Relaxed structures: Pm-3m AuZn(110) on Pnma PtGe(001)

8 cells of AuZn(110) on 5 of PtGe(001), with [2-2-1] along [120]; the film is strained by −0.2% and −4.0% in the plane and +2.9% along its normal. The learned potential PET-MAD placed the film on the substrate, for up to three pairs of terminations. DFT then relaxed up to 6 Å on each side of the interface, with the rest of the substrate held and the rest of the film rigid, and the same atoms of each slab alone.

The interface (48 Au, 40 Ge, 40 Pt and 48 Zn atoms), relaxed in r2SCAN+rVV10:
176
Lattice="-7.4256 5.7568 0 -3.7128 -11.5136 0 0 0 38.4" pbc="T T F"
Ge -6.497 -7.48 6.914
Ge -2.784 -7.48 6.914
Ge -6.497 -1.723 6.914
Ge -2.784 -1.723 6.914
Ge -6.497 4.033 6.914
Pt -8.357 -5.816 7.654
Pt -4.644 -5.816 7.654
Pt -8.357 -0.06 7.654
Pt -4.644 -0.059 7.654
Pt -0.931 -0.059 7.654
Pt -4.647 -8.634 8.166
Pt -8.36 -2.877 8.166
Pt -4.647 -2.877 8.166
Pt -0.934 -2.877 8.166
Pt -4.647 2.88 8.166
Ge -10.211 -4.601 8.762
Ge -6.498 -4.601 8.762
Ge -2.785 -4.601 8.762
Ge -6.498 1.155 8.762
Ge -2.785 1.155 8.762
Ge -8.354 -6.86 9.925
Ge -4.641 -6.86 9.925
Ge -8.354 -1.103 9.925
Ge -4.641 -1.103 9.925
Ge -0.929 -1.103 9.925
Pt -6.501 -8.611 10.566
Pt -2.788 -8.611 10.566
Pt -6.501 -2.855 10.566
Pt -2.788 -2.855 10.566
Pt -6.501 2.902 10.566
Pt -10.211 -5.73 11.222
Pt -6.498 -5.73 11.222
Pt -2.785 -5.73 11.222
Pt -6.498 0.027 11.222
Pt -2.785 0.027 11.222
Ge -4.641 -9.705 11.87
Ge -8.354 -3.948 11.87
Ge -4.641 -3.948 11.87
Ge -8.354 1.809 11.87
Ge -4.641 1.809 11.87
Ge -6.509 -7.522 12.943
Ge -2.802 -7.518 12.949
Ge -2.782 -1.765 12.941
Ge -6.49 3.992 12.94
Ge -6.522 -1.771 12.952
Pt -8.371 -5.714 13.618
Pt -4.691 -5.723 13.616
Pt -8.377 0.019 13.599
Pt -4.653 0.015 13.589
Pt -0.915 0.032 13.611
Pt -4.65 -8.59 14.246
Pt -4.645 -2.854 14.238
Pt -0.919 -2.853 14.229
Pt -4.645 2.923 14.241
Pt -8.385 -2.834 14.282
Ge -2.803 -4.678 14.926
Ge -2.787 1.046 14.925
Ge -6.499 1.089 14.902
Ge -10.214 -4.68 14.985
Ge -6.537 -4.646 14.972
Ge -4.615 -1.115 16.015
Ge -0.879 -1.109 16.026
Ge -8.385 -6.837 16.065
Ge -4.71 -6.804 16.051
Ge -8.396 -1.061 16.065
Pt -6.499 -8.586 16.502
Pt -2.826 -8.584 16.602
Pt -6.491 -2.794 16.601
Pt -2.716 -2.846 16.577
Pt -6.461 2.875 16.596
Pt -2.869 -5.656 17.338
Pt -2.76 -0.017 17.3
Pt -6.463 0.081 17.256
Pt -10.252 -5.748 17.361
Pt -6.588 -5.635 17.377
Ge -4.705 -9.738 17.915
Ge -4.633 -3.901 17.935
Ge -4.556 1.726 17.937
Ge -8.293 1.771 18.038
Ge -8.366 -3.693 18.076
Zn -6.846 -7.661 18.93
Zn -3.101 -7.616 18.99
Zn -2.129 -1.884 19.037
Zn -5.95 -1.633 19.052
Au -6.876 3.653 19.429
Au -8.577 -5.798 19.705
Au -5.024 -5.952 19.825
Zn -3.807 -11.127 19.913
Zn -2.298 -5.278 19.934
Au -3.784 -0.205 20.014
Au -7.009 0.638 20.058
Au -8.261 -2.061 20.217
Au -5.03 -8.862 20.303
Au -4.234 -3.127 20.332
Zn -4.725 2.272 20.325
Zn -6.734 -4.111 20.42
Au -1.299 -1.23 21.633
Au -3.1 -7.026 21.837
Zn -9.849 -6.492 21.946
Zn -7.055 2.482 22.022
Zn -2.731 1.105 22.13
Au -2.227 -3.956 22.21
Zn -5.657 -7.442 22.337
Zn -8.024 -0.344 22.324
Zn -4.763 -4.829 22.366
Zn -3.726 -1.681 22.414
Au -5.378 0.393 22.37
Au -3.83 -10.059 22.471
Au -7.491 -5.481 22.468
Zn -8.873 -3.251 22.458
Au -6.267 -2.455 22.454
Au -4.382 3.178 22.634
Zn -3.494 -8.204 24.42
Zn -2.665 -5.505 24.382
Zn -1.702 -2.395 24.375
Au -7.628 1.17 24.547
Au -6.573 3.913 24.476
Au -5.993 -9.057 24.598
Zn -6.805 -3.976 24.613
Au -4.194 -3.288 24.637
Zn -5.851 -1.03 24.644
Au -3.313 -0.292 24.586
Zn -0.776 0.226 24.646
Zn -7.741 -6.844 24.75
Au -5.179 -6.155 24.65
Au -9.41 -4.695 24.68
Au -8.374 -1.762 24.66
Zn -5.006 1.743 24.717
Au -3.913 -9.769 26.896
Zn -5.538 -7.611 26.896
Au -2.985 -6.891 26.896
Zn -9.714 -6.171 26.896
Au -7.162 -5.452 26.896
Zn -4.609 -4.732 26.896
Au -2.057 -4.013 26.896
Zn -8.786 -3.293 26.896
Au -6.234 -2.573 26.896
Zn -3.681 -1.854 26.896
Au -1.129 -1.134 26.896
Zn -7.858 -0.414 26.896
Au -5.305 0.305 26.896
Zn -2.753 1.025 26.896
Zn -6.93 2.464 26.896
Au -4.377 3.184 26.896
Au -6.002 -9.051 29.142
Au -5.074 -6.173 29.142
Au -9.251 -4.733 29.142
Au -4.146 -3.294 29.142
Au -8.323 -1.855 29.142
Au -3.218 -0.416 29.142
Au -7.395 1.023 29.142
Au -6.466 3.902 29.142
Zn -3.449 -8.33 29.193
Zn -7.626 -6.891 29.193
Zn -2.521 -5.452 29.193
Zn -6.698 -4.013 29.193
Zn -1.593 -2.573 29.193
Zn -5.77 -1.134 29.193
Zn -0.665 0.305 29.193
Zn -4.841 1.744 29.193
Au -3.916 -9.771 31.454
Zn -5.54 -7.613 31.548
Au -2.988 -6.893 31.454
Zn -9.717 -6.173 31.548
Au -7.165 -5.453 31.454
Zn -4.612 -4.734 31.548
Au -2.059 -4.014 31.454
Zn -8.789 -3.295 31.548
Au -6.236 -2.575 31.454
Zn -3.684 -1.856 31.548
Au -1.131 -1.136 31.454
Zn -7.861 -0.417 31.548
Au -5.308 0.304 31.454
Zn -2.755 1.023 31.548
Zn -6.932 2.462 31.548
Au -4.38 3.182 31.454

The strained slab of Pm-3m AuZn(110) alone (48 Au and 48 Zn atoms), relaxed in r2SCAN+rVV10:
96
Lattice="-7.4256 5.7568 0 -3.7128 -11.5136 0 0 0 25.6" pbc="T T F"
Zn -3.513 -8.289 7.017
Zn -7.691 -6.856 7.018
Zn -2.586 -5.418 7.019
Zn -6.761 -3.974 7.018
Zn -1.655 -2.533 7.018
Zn -5.835 -1.1 7.017
Zn -0.73 0.338 7.018
Zn -4.905 1.784 7.017
Au -6.064 -9.015 7.066
Au -5.14 -6.133 7.064
Au -9.316 -4.694 7.067
Au -4.206 -3.256 7.066
Au -8.386 -1.819 7.062
Au -3.284 -0.377 7.064
Au -7.459 1.061 7.067
Au -6.528 3.941 7.062
Zn -5.596 -7.575 9.293
Zn -9.773 -6.139 9.294
Zn -4.667 -4.698 9.294
Zn -8.843 -3.255 9.296
Zn -3.738 -1.817 9.295
Zn -7.918 -0.384 9.293
Zn -2.812 1.058 9.295
Zn -6.987 2.502 9.293
Au -3.971 -9.734 9.41
Au -3.045 -6.856 9.417
Au -7.222 -5.416 9.411
Au -2.114 -3.978 9.411
Au -6.29 -2.539 9.416
Au -1.187 -1.099 9.418
Au -5.367 0.341 9.411
Au -4.434 3.217 9.416
Au -6.059 -9.014 11.641
Au -5.129 -6.138 11.642
Au -9.306 -4.698 11.641
Au -4.202 -3.258 11.642
Au -8.377 -1.819 11.646
Au -3.271 -0.38 11.644
Au -7.45 1.059 11.639
Au -6.522 3.937 11.645
Zn -3.506 -8.298 11.667
Zn -7.683 -6.855 11.666
Zn -2.578 -5.415 11.667
Zn -6.755 -3.979 11.667
Zn -1.65 -2.541 11.667
Zn -5.825 -1.098 11.666
Zn -0.72 0.342 11.666
Zn -4.898 1.778 11.667
Au -3.939 -9.745 13.93
Zn -5.563 -7.586 13.93
Au -3.011 -6.866 13.93
Zn -9.74 -6.147 13.93
Au -7.188 -5.427 13.93
Zn -4.635 -4.707 13.93
Au -2.083 -3.988 13.93
Zn -8.812 -3.268 13.93
Au -6.26 -2.549 13.93
Zn -3.707 -1.829 13.93
Au -1.155 -1.109 13.93
Zn -7.884 -0.39 13.93
Au -5.331 0.33 13.93
Zn -2.779 1.049 13.93
Zn -6.956 2.489 13.93
Au -4.403 3.208 13.93
Au -6.028 -9.027 16.175
Zn -3.475 -8.306 16.227
Zn -7.652 -6.867 16.227
Au -5.1 -6.148 16.175
Zn -2.547 -5.427 16.227
Au -9.277 -4.709 16.175
Zn -6.724 -3.988 16.227
Au -4.172 -3.27 16.175
Zn -1.619 -2.549 16.227
Au -8.349 -1.83 16.175
Zn -5.796 -1.11 16.227
Au -3.244 -0.391 16.175
Zn -0.69 0.33 16.227
Au -7.42 1.048 16.175
Zn -4.867 1.769 16.227
Au -6.492 3.926 16.175
Au -3.942 -9.746 18.488
Au -3.014 -6.868 18.488
Au -7.191 -5.429 18.488
Au -2.085 -3.99 18.488
Au -6.262 -2.55 18.488
Au -1.157 -1.111 18.488
Au -5.334 0.328 18.488
Au -4.406 3.206 18.488
Zn -5.566 -7.588 18.582
Zn -9.743 -6.149 18.582
Zn -4.638 -4.71 18.582
Zn -8.815 -3.27 18.582
Zn -3.71 -1.831 18.582
Zn -7.886 -0.392 18.582
Zn -2.781 1.047 18.582
Zn -6.958 2.486 18.582
